Relaxed point defects in SnWO4 (Pnna)

Each is one defect in a periodic cell, named by the atoms that it adds and removes. Nearby atoms may have rearranged, and its site needn't be the most stable one. Unless it was free, the lattice is the bulk crystal's, which may come from another functional.

One interstitial O atom (O65Sn16W16, charge -2), loosely relaxed in r2SCAN:
97
Lattice="11.2598 0 0 5.6299 0 -10.032 0 11.7166 0" pbc="T T T"
O 6.369 8.222 -10.007
O 9.152 8.209 -10.005
O 11.991 8.212 -9.996
O 14.817 8.224 -10.021
O 10.706 3.444 -9.898
O 9.041 1.19 -9.555
O 16.326 10.479 -9.553
O 14.624 1.182 -9.511
O 10.7 10.456 -9.546
O 7.149 2.944 -9.235
Sn 12.682 0.019 -8.958
Sn 7.038 0.108 -9.023
W 9.174 2.997 -8.922
W 15.008 2.908 -8.767
W 10.331 8.776 -8.785
W 15.99 8.805 -8.78
Sn 6.952 5.859 -8.584
Sn 12.618 5.876 -8.592
O 8.953 4.667 -8.083
O 14.645 4.61 -8.028
O 5.084 7.075 -8.002
O 10.71 7.073 -8.005
O 4.953 2.362 -7.554
O 10.49 2.44 -7.556
O 13.299 2.4 -7.566
O 9.177 9.331 -7.52
O 11.983 9.329 -7.509
O 14.803 9.321 -7.53
O 6.35 9.357 -7.522
O 7.943 2.326 -7.16
O 6.209 4.602 -6.964
O 11.767 4.688 -7.007
O 7.868 7.094 -7.047
O 13.522 7.074 -7.01
Sn 9.801 5.843 -6.45
W 12.026 2.906 -6.388
Sn 4.189 5.84 -6.428
W 7.525 8.805 -6.273
W 13.149 8.79 -6.258
W 6.569 2.917 -6.186
Sn 9.813 0.11 -6.129
Sn 4.252 11.697 -6.057
O 11.733 1.19 -5.56
O 7.874 10.495 -5.515
O 13.513 10.476 -5.513
O 6.132 1.21 -5.446
O 4.79 3.423 -5.065
O 13.215 3.404 -5.059
O 10.423 3.473 -5.013
O 3.528 8.221 -5.012
O 9.15 8.223 -5.018
O 11.978 8.231 -5.006
O 6.346 8.252 -5.036
O 7.568 3.537 -4.827
O 3.294 1.173 -4.532
O 8.953 1.224 -4.481
O 5.074 10.476 -4.471
O 10.662 10.474 -4.518
Sn 7.053 0.013 -3.89
Sn 12.642 0.073 -3.942
W 3.614 2.914 -3.797
W 4.704 8.743 -3.751
W 10.32 8.793 -3.768
W 9.325 2.935 -3.688
Sn 7.032 5.83 -3.56
Sn 12.608 5.801 -3.586
O 3.31 4.682 -3.157
O 5.076 7.069 -3.05
O 10.674 7.08 -2.993
O 8.983 4.655 -2.944
O 2.031 2.336 -2.535
O 4.807 2.418 -2.536
O 7.674 2.365 -2.489
O 10.527 2.418 -2.495
O 3.522 9.294 -2.494
O 6.34 9.293 -2.471
O 9.135 9.315 -2.518
O 11.947 9.328 -2.476
O 6.132 4.605 -2.016
O 2.207 7.062 -2.003
O 11.87 4.614 -1.875
O 7.897 7.043 -1.939
Sn 4.133 5.641 -1.387
Sn 9.816 5.888 -1.38
W 1.89 8.769 -1.263
W 6.502 2.923 -1.197
W 7.524 8.774 -1.225
Sn 9.913 0.085 -1.124
W 1.107 2.996 -1.081
Sn 4.225 11.687 -1.11
O 0.574 1.139 -0.673
O 2.891 3.765 -0.699
O 6.176 1.164 -0.556
O 2.27 10.471 -0.501
O 7.872 10.455 -0.475
O 10.502 3.414 -0.027
O 7.767 3.457 -0.048

One interstitial O atom (O65Sn16W16), loosely relaxed in r2SCAN:
97
Lattice="11.2598 0 0 5.6299 0 -10.032 0 11.7166 0" pbc="T T T"
O 14.824 8.228 -9.994
O 12.033 8.253 -9.961
O 10.298 5.943 -9.948
O 9.178 8.328 -9.906
O 14.599 1.201 -9.552
O 8.953 1.169 -9.508
O 10.725 10.532 -9.504
O 16.373 10.471 -9.536
Sn 12.187 5.954 -8.99
Sn 7.041 0.016 -8.925
Sn 12.715 0.032 -8.937
W 9.335 2.894 -8.755
W 14.991 2.935 -8.781
W 16.002 8.785 -8.765
W 10.376 8.864 -8.701
Sn 7.079 5.863 -8.575
O 14.702 4.601 -8.09
O 8.988 4.56 -7.956
O 5.122 7.088 -8.011
O 10.776 7.203 -7.831
O 4.918 2.353 -7.564
O 7.693 2.339 -7.522
O 10.523 2.323 -7.527
O 13.346 2.398 -7.544
O 6.401 9.342 -7.517
O 14.862 9.361 -7.501
O 12.026 9.456 -7.503
O 9.214 9.403 -7.435
O 6.177 4.617 -7.014
O 11.729 4.597 -7.048
O 7.941 7.101 -6.995
O 13.565 7.175 -7.004
Sn 4.093 5.883 -6.518
Sn 9.872 5.844 -6.388
W 6.536 2.931 -6.272
W 12.155 2.947 -6.302
W 7.561 8.809 -6.257
W 13.167 8.792 -6.27
Sn 9.882 0.01 -6.084
Sn 4.206 11.677 -6.14
O 6.161 1.233 -5.501
O 11.81 1.23 -5.518
O 7.904 10.501 -5.485
O 13.586 10.513 -5.497
O 4.867 3.459 -5.018
O 7.719 3.487 -5.032
O 10.519 3.464 -4.999
O 13.33 3.501 -5.038
O 9.179 8.234 -4.955
O 11.978 8.246 -5.028
O 3.547 8.269 -4.951
O 6.375 8.265 -5.006
O 3.347 1.208 -4.551
O 8.973 1.218 -4.505
O 5.075 10.507 -4.492
O 10.724 10.487 -4.459
Sn 7.068 0.053 -3.921
Sn 12.655 11.69 -3.935
W 3.681 2.871 -3.812
W 9.348 2.923 -3.755
W 4.764 8.825 -3.774
W 10.377 8.767 -3.735
Sn 7.144 5.863 -3.613
Sn 12.641 5.861 -3.565
O 5.17 7.05 -3.06
O 3.301 4.619 -3.002
O 8.99 4.616 -2.966
O 10.734 7.063 -2.972
O 7.647 2.396 -2.566
O 2.044 2.372 -2.539
O 4.836 2.359 -2.538
O 10.509 2.352 -2.514
O 12.112 9.227 -2.53
O 6.401 9.318 -2.474
O 9.228 9.3 -2.451
O 3.647 9.281 -2.438
O 6.074 4.64 -2.063
O 11.789 4.621 -2.01
O 2.451 6.964 -1.892
O 7.897 7.056 -1.935
Sn 4.267 5.829 -1.752
Sn 9.885 5.82 -1.354
W 0.899 2.911 -1.25
W 6.498 2.901 -1.278
W 1.979 8.761 -1.214
W 7.569 8.785 -1.222
Sn 4.218 0.007 -1.075
Sn 9.858 11.712 -1.076
O 6.192 1.194 -0.566
O 0.554 1.207 -0.507
O 2.254 10.468 -0.513
O 7.924 10.486 -0.476
O 10.509 3.445 -0.055
O 7.68 3.462 -0.065
O 4.867 3.346 -0.01
O 2.084 3.456 -0.017
O 0.767 8.212 -0.011

One interstitial O atom (O65Sn16W16, charge -1, atomic moments summing to 0.8 μB), loosely relaxed in r2SCAN:
97
Lattice="11.2598 0 0 5.6299 0 -10.032 0 11.7166 0" pbc="T T T"
O 6.384 8.209 -10.01
O 9.187 8.151 -10.013
O 12.008 8.226 -9.983
O 14.826 8.235 -10.02
O 10.721 3.469 -9.862
O 9.006 1.257 -9.6
O 14.608 1.185 -9.528
O 10.68 10.458 -9.541
O 16.355 10.48 -9.538
O 7.157 3.082 -9.28
Sn 12.692 0.014 -8.959
Sn 7.022 0.089 -9.008
W 9.188 3.04 -8.934
W 15.004 2.906 -8.777
W 10.335 8.771 -8.774
W 15.992 8.793 -8.767
Sn 6.988 5.833 -8.572
Sn 12.619 5.869 -8.588
O 14.633 4.6 -8.029
O 8.959 4.686 -8.044
O 5.082 7.077 -8.005
O 10.72 7.073 -7.992
O 4.959 2.352 -7.582
O 13.287 2.388 -7.584
O 10.47 2.441 -7.548
O 6.344 9.345 -7.495
O 9.159 9.313 -7.527
O 11.974 9.332 -7.5
O 14.802 9.321 -7.524
O 7.916 2.314 -7.219
O 6.195 4.596 -6.972
O 11.776 4.676 -7.002
O 7.871 7.082 -7.003
O 13.525 7.074 -7.011
W 12.02 2.89 -6.401
Sn 4.209 5.815 -6.433
Sn 9.82 5.851 -6.419
W 13.148 8.778 -6.261
W 6.577 2.906 -6.204
W 7.519 8.79 -6.25
Sn 9.805 0.108 -6.126
Sn 4.245 11.68 -6.071
O 11.724 1.172 -5.572
O 6.141 1.2 -5.46
O 7.872 10.477 -5.487
O 13.52 10.465 -5.506
O 4.793 3.4 -5.085
O 13.214 3.365 -5.062
O 10.432 3.475 -5.009
O 3.527 8.21 -4.986
O 6.344 8.223 -5
O 9.159 8.222 -5.003
O 11.979 8.213 -5.009
O 7.602 3.526 -4.871
O 3.303 1.151 -4.526
O 8.958 1.219 -4.456
O 5.049 10.455 -4.465
O 10.685 10.468 -4.504
Sn 12.609 0.034 -3.953
Sn 7.073 0.034 -3.886
W 3.607 2.885 -3.837
W 10.33 8.783 -3.759
W 9.335 2.947 -3.687
W 4.712 8.747 -3.747
Sn 12.547 5.815 -3.626
Sn 7.007 5.849 -3.529
O 3.286 4.703 -3.251
O 5.052 7.028 -2.976
O 10.685 7.072 -2.976
O 8.979 4.654 -2.936
O 2.062 2.372 -2.495
O 7.626 2.423 -2.517
O 10.542 2.434 -2.491
O 4.786 2.451 -2.538
O 3.55 9.272 -2.472
O 6.35 9.282 -2.475
O 9.161 9.315 -2.503
O 12.017 9.265 -2.491
O 6.026 4.673 -1.959
O 2.289 6.97 -1.969
O 11.847 4.634 -1.888
O 7.901 7.049 -1.936
Sn 4.051 5.632 -1.591
Sn 9.812 5.881 -1.358
W 6.482 2.933 -1.198
W 1.927 8.744 -1.237
W 7.532 8.779 -1.221
Sn 9.927 0.073 -1.111
W 1.091 3.029 -1.091
Sn 4.22 11.699 -1.107
O 2.928 3.932 -0.706
O 0.578 1.173 -0.638
O 6.164 1.194 -0.555
O 2.277 10.432 -0.488
O 7.881 10.47 -0.488
O 7.753 3.468 -0.067
O 10.478 3.429 -0.045
